Relaxed crystal structures

V2RuHg (P4/nmm), relaxed in r2SCAN:
{"group": "P4/nmm", "origin": 2, "cell": {"a": 2.956, "c": 14.333}, "sites": [["V", "2c", 0.25, 0.25, 0.0512], ["Ru", "2c", 0.25, 0.25, 0.8434], ["V", "2c", 0.25, 0.25, 0.2671], ["Hg", "2c", 0.25, 0.25, 0.5883]]}

TiVCoHg (P4/nmm), relaxed in r2SCAN:
{"group": "P4/nmm", "origin": 2, "cell": {"a": 2.898, "c": 14.616}, "sites": [["V", "2c", 0.25, 0.25, 0.0549], ["Co", "2c", 0.25, 0.25, 0.8533], ["Ti", "2c", 0.25, 0.25, 0.263], ["Hg", "2c", 0.25, 0.25, 0.5868]]}

TiV2ReHg2 (P4/nmm), relaxed in r2SCAN:
{"group": "P4/nmm", "origin": 2, "cell": {"a": 3.021, "c": 22.898}, "sites": [["V", "2c", 0.25, 0.25, 0.0311], ["V", "2c", 0.25, 0.25, 0.9019], ["Re", "2c", 0.25, 0.25, 0.1624], ["Ti", "2c", 0.25, 0.25, 0.7692], ["Hg", "2c", 0.25, 0.25, 0.3259], ["Hg", "2c", 0.25, 0.25, 0.5581]]}

Ti2V2WCd3 (P4/mmm), relaxed in r2SCAN:
{"group": "P4/mmm", "cell": {"a": 3.086, "c": 14.48}, "sites": [["W", "1a", 0, 0, 0], ["V", "2h", 0.5, 0.5, 0.104], ["Ti", "2g", 0, 0, 0.2115], ["Cd", "2h", 0.5, 0.5, 0.3534], ["Cd", "1b", 0, 0, 0.5]]}

Ti2V3Ru2Cd3 (P4/mmm), relaxed in r2SCAN:
{"group": "P4/mmm", "cell": {"a": 2.966, "c": 18.387}, "sites": [["V", "1a", 0, 0, 0], ["V", "2h", 0.5, 0.5, 0.0805], ["Ru", "2g", 0, 0, 0.1628], ["Ti", "2h", 0.5, 0.5, 0.2512], ["Cd", "2g", 0, 0, 0.3735], ["Cd", "1d", 0.5, 0.5, 0.5]]}

TiV4HgCd2 (P4/nmm), relaxed in r2SCAN:
{"group": "P4/nmm", "origin": 2, "cell": {"a": 3.005, "c": 30.539}, "sites": [["V", "2c", 0.25, 0.25, 0.0241], ["V", "2c", 0.25, 0.25, 0.9262], ["V", "2c", 0.25, 0.25, 0.1226], ["V", "2c", 0.25, 0.25, 0.8295], ["Ti", "2c", 0.25, 0.25, 0.2264], ["Cd", "2c", 0.25, 0.25, 0.7012], ["Cd", "2c", 0.25, 0.25, 0.3736], ["Hg", "2c", 0.25, 0.25, 0.5443]]}

Ti2V5W2Cd5 (P4/mmm), relaxed in r2SCAN:
{"group": "P4/mmm", "cell": {"a": 3.065, "c": 25.141}, "sites": [["V", "1a", 0, 0, 0], ["V", "2h", 0.5, 0.5, 0.0579], ["W", "2g", 0, 0, 0.1194], ["V", "2h", 0.5, 0.5, 0.1785], ["Ti", "2g", 0, 0, 0.2408], ["Cd", "2h", 0.5, 0.5, 0.3245], ["Cd", "2g", 0, 0, 0.412], ["Cd", "1d", 0.5, 0.5, 0.5]]}

Ti2V5W2HgCd4 (P4/mmm), no spin, relaxed in r2SCAN:
{"group": "P4/mmm", "cell": {"a": 3.057, "c": 25.569}, "sites": [["V", "1a", 0, 0, 0], ["V", "2h", 0.5, 0.5, 0.0571], ["W", "2g", 0, 0, 0.1177], ["V", "2h", 0.5, 0.5, 0.1758], ["Ti", "2g", 0, 0, 0.2376], ["Cd", "2h", 0.5, 0.5, 0.321], ["Cd", "2g", 0, 0, 0.4073], ["Hg", "1d", 0.5, 0.5, 0.5]]}

Ti2V5W5Cd6 (P4mm), relaxed in r2SCAN:
{"group": "P4mm", "cell": {"a": 3.092, "c": 31.816}, "sites": [["Ti", "1a", 0, 0, 0], ["V", "1b", 0.5, 0.5, 0.0481], ["W", "1a", 0, 0, 0.0943], ["V", "1b", 0.5, 0.5, 0.1434], ["W", "1a", 0, 0, 0.191], ["V", "1b", 0.5, 0.5, 0.2388], ["W", "1a", 0, 0, 0.2873], ["W", "1b", 0.5, 0.5, 0.3371], ["V", "1a", 0, 0, 0.3851], ["W", "1b", 0.5, 0.5, 0.4341], ["V", "1a", 0, 0, 0.4803], ["Ti", "1b", 0.5, 0.5, 0.5285], ["Cd", "1a", 0, 0, 0.5931], ["Cd", "1b", 0.5, 0.5, 0.661], ["Cd", "1a", 0, 0, 0.7298], ["Cd", "1b", 0.5, 0.5, 0.7987], ["Cd", "1a", 0, 0, 0.8675], ["Cd", "1b", 0.5, 0.5, 0.9354]]}

Ti2V5W5Cd6 (Pmma), relaxed in r2SCAN:
{"group": "Pmma", "cell": {"a": 4.379, "b": 4.366, "c": 32.006}, "sites": [["V", "2e", 0.25, 0, 0.0243], ["W", "2f", 0.25, 0.5, 0.9761], ["W", "2e", 0.25, 0, 0.9281], ["V", "2f", 0.25, 0.5, 0.0718], ["W", "2e", 0.25, 0, 0.1197], ["V", "2f", 0.25, 0.5, 0.8806], ["V", "2e", 0.25, 0, 0.8311], ["W", "2f", 0.25, 0.5, 0.1681], ["V", "2e", 0.25, 0, 0.2149], ["W", "2f", 0.25, 0.5, 0.7848], ["Ti", "2e", 0.25, 0, 0.7367], ["Ti", "2f", 0.25, 0.5, 0.264], ["Cd", "2e", 0.25, 0, 0.3285], ["Cd", "2f", 0.25, 0.5, 0.6712], ["Cd", "2e", 0.25, 0, 0.6035], ["Cd", "2f", 0.25, 0.5, 0.3964], ["Cd", "2e", 0.25, 0, 0.4654], ["Cd", "2f", 0.25, 0.5, 0.5346]]}

Ti2V5W5Cd6 (Pmm2), relaxed in r2SCAN:
{"group": "Pmm2", "cell": {"a": 3.101, "b": 3.062, "c": 32.655}, "sites": [["Ti", "1a", 0, 0, 0], ["V", "1d", 0.5, 0.5, 0.0475], ["W", "1a", 0, 0, 0.0925], ["V", "1d", 0.5, 0.5, 0.1404], ["W", "1a", 0, 0, 0.1871], ["V", "1d", 0.5, 0.5, 0.2336], ["W", "1a", 0, 0, 0.281], ["W", "1d", 0.5, 0.5, 0.3296], ["V", "1a", 0, 0, 0.3766], ["W", "1d", 0.5, 0.5, 0.4243], ["V", "1a", 0, 0, 0.4695], ["Ti", "1d", 0.5, 0.5, 0.517], ["Cd", "1a", 0, 0, 0.5812], ["Cd", "1d", 0.5, 0.5, 0.6475], ["Cd", "1c", 0.5, 0, 0.7249], ["Cd", "1b", 0, 0.5, 0.7921], ["Cd", "1a", 0, 0, 0.8695], ["Cd", "1d", 0.5, 0.5, 0.9358]]}
